Relaxed structures: Mg6SnO8

The amount of S in Mg6SnO8 was varied, by putting it in place of one O atom (6-fold site) in cells of 30 and 15 atoms. In each cell the atoms and the lattice relaxed.

Mg6SnO8 (Fm-3m), relaxed in rSCAN (VASP):
{"group": "Fm-3m", "cell": {"a": 8.507}, "sites": [["Mg", "24d", 0, 0.25, 0.25], ["O", "8c", 0.25, 0.25, 0.25], ["O", "24e", 0, 0, 0.2398], ["Sn", "4a", 0, 0, 0]]}

Mg6SnO8 (Fm-3m), relaxed in LDA (CP2K):
{"group": "Fm-3m", "cell": {"a": 8.509}, "sites": [["Mg", "24d", 0, 0.25, 0.25], ["O", "8c", 0.25, 0.25, 0.25], ["O", "24e", 0, 0, 0.2377], ["Sn", "4a", 0, 0, 0]]}

S substituting for O (6-fold site) in Mg6SnO8 (Fm-3m), 6.25% S, relaxed in HSE06 (our DFT code):
{"group": "P-4m2", "cell": {"a": 6.155, "c": 8.708}, "sites": [["Mg", "2e", 0, 0, 0.2701], ["Mg", "2f", 0.5, 0.5, 0.2619], ["Mg", "4h", 0.266, 0.266, 0], ["Mg", "4i", 0.2535, 0.2535, 0.5], ["O", "1b", 0.5, 0.5, 0], ["O", "1c", 0.5, 0.5, 0.5], ["O", "1d", 0, 0, 0.5], ["O", "2g", 0, 0.5, 0.0174], ["O", "2g", 0, 0.5, 0.4878], ["O", "8l", 0.24, 0.2693, 0.2566], ["S", "1a", 0, 0, 0], ["Sn", "2g", 0, 0.5, 0.2521]]}

S substituting for O (6-fold site) in Mg6SnO8 (Fm-3m), 6.25% S, relaxed in PBEsol (VASP):
{"group": "P-4m2", "cell": {"a": 6.163, "c": 8.716}, "sites": [["Mg", "2e", 0, 0, 0.2697], ["Mg", "2f", 0.5, 0.5, 0.2613], ["Mg", "4h", 0.2658, 0.2658, 0], ["Mg", "4i", 0.2535, 0.2535, 0.5], ["O", "1b", 0.5, 0.5, 0], ["O", "1c", 0.5, 0.5, 0.5], ["O", "1d", 0, 0, 0.5], ["O", "2g", 0, 0.5, 0.0153], ["O", "2g", 0, 0.5, 0.4893], ["O", "8l", 0.2416, 0.2674, 0.2561], ["S", "1a", 0, 0, 0], ["Sn", "2g", 0, 0.5, 0.2517]]}

S substituting for O (6-fold site) in Mg6SnO8 (Fm-3m), 6.25% S, relaxed in r2SCAN (our DFT code):
{"group": "P-4m2", "cell": {"a": 6.159, "c": 8.712}, "sites": [["Mg", "2e", 0, 0, 0.2698], ["Mg", "2f", 0.5, 0.5, 0.2616], ["Mg", "4h", 0.2659, 0.2659, 0], ["Mg", "4i", 0.2535, 0.2535, 0.5], ["O", "1b", 0.5, 0.5, 0], ["O", "1c", 0.5, 0.5, 0.5], ["O", "1d", 0, 0, 0.5], ["O", "2g", 0, 0.5, 0.0167], ["O", "2g", 0, 0.5, 0.4884], ["O", "8l", 0.2407, 0.2686, 0.2565], ["S", "1a", 0, 0, 0], ["Sn", "2g", 0, 0.5, 0.2521]]}

S substituting for O (6-fold site) in Mg6SnO8 (Fm-3m), 6.25% S, relaxed in rSCAN (VASP):
{"group": "P-4m2", "cell": {"a": 6.138, "c": 8.684}, "sites": [["Mg", "2e", 0, 0, 0.2699], ["Mg", "2f", 0.5, 0.5, 0.2617], ["Mg", "4h", 0.2659, 0.2659, 0], ["Mg", "4i", 0.2535, 0.2535, 0.5], ["O", "1b", 0.5, 0.5, 0], ["O", "1c", 0.5, 0.5, 0.5], ["O", "1d", 0, 0, 0.5], ["O", "2g", 0, 0.5, 0.016], ["O", "2g", 0, 0.5, 0.4892], ["O", "8l", 0.2414, 0.268, 0.2565], ["S", "1a", 0, 0, 0], ["Sn", "2g", 0, 0.5, 0.2521]]}

S substituting for O (6-fold site) in Mg6SnO8 (Fm-3m), 6.25% S, relaxed in LDA (CP2K):
{"group": "P-4m2", "cell": {"a": 6.141, "c": 8.682}, "sites": [["Mg", "2e", 0, 0, 0.2695], ["Mg", "2f", 0.5, 0.5, 0.2609], ["Mg", "4h", 0.2656, 0.2656, 0], ["Mg", "4i", 0.2535, 0.2535, 0.5], ["O", "1b", 0.5, 0.5, 0], ["O", "1c", 0.5, 0.5, 0.5], ["O", "1d", 0, 0, 0.5], ["O", "2g", 0, 0.5, 0.0181], ["O", "2g", 0, 0.5, 0.4872], ["O", "8l", 0.239, 0.2697, 0.256], ["S", "1a", 0, 0, 0], ["Sn", "2g", 0, 0.5, 0.252]]}

S substituting for O (6-fold site) in Mg6SnO8 (Fm-3m), 12.5% S, relaxed in HSE06 (our DFT code):
{"group": "F-43m", "cell": {"a": 8.863}, "sites": [["Mg", "24g", 0.0119, 0.25, 0.25], ["O", "4c", 0.25, 0.25, 0.25], ["O", "24f", 0, 0, 0.2326], ["S", "4d", 0.25, 0.25, 0.75], ["Sn", "4a", 0, 0, 0]]}

S substituting for O (6-fold site) in Mg6SnO8 (Fm-3m), 12.5% S, relaxed in PBEsol (VASP):
{"group": "F-43m", "cell": {"a": 8.871}, "sites": [["Mg", "24g", 0.0118, 0.25, 0.25], ["O", "4c", 0.25, 0.25, 0.25], ["O", "24f", 0, 0, 0.2344], ["S", "4d", 0.25, 0.25, 0.75], ["Sn", "4a", 0, 0, 0]]}

S substituting for O (6-fold site) in Mg6SnO8 (Fm-3m), 12.5% S, relaxed in r2SCAN (our DFT code):
{"group": "F-43m", "cell": {"a": 8.869}, "sites": [["Mg", "24g", 0.0118, 0.25, 0.25], ["O", "4c", 0.25, 0.25, 0.25], ["O", "24f", 0, 0, 0.2332], ["S", "4d", 0.25, 0.25, 0.75], ["Sn", "4a", 0, 0, 0]]}

S substituting for O (6-fold site) in Mg6SnO8 (Fm-3m), 12.5% S, relaxed in rSCAN (VASP):
{"group": "F-43m", "cell": {"a": 8.841}, "sites": [["Mg", "24g", 0.0118, 0.25, 0.25], ["O", "4c", 0.25, 0.25, 0.25], ["O", "24f", 0, 0, 0.2339], ["S", "4d", 0.25, 0.25, 0.75], ["Sn", "4a", 0, 0, 0]]}

S substituting for O (6-fold site) in Mg6SnO8 (Fm-3m), 12.5% S, relaxed in LDA (CP2K):
{"group": "F-43m", "cell": {"a": 8.845}, "sites": [["Mg", "24g", 0.0119, 0.25, 0.25], ["O", "4c", 0.25, 0.25, 0.25], ["O", "24f", 0, 0, 0.2318], ["S", "4d", 0.25, 0.25, 0.75], ["Sn", "4a", 0, 0, 0]]}
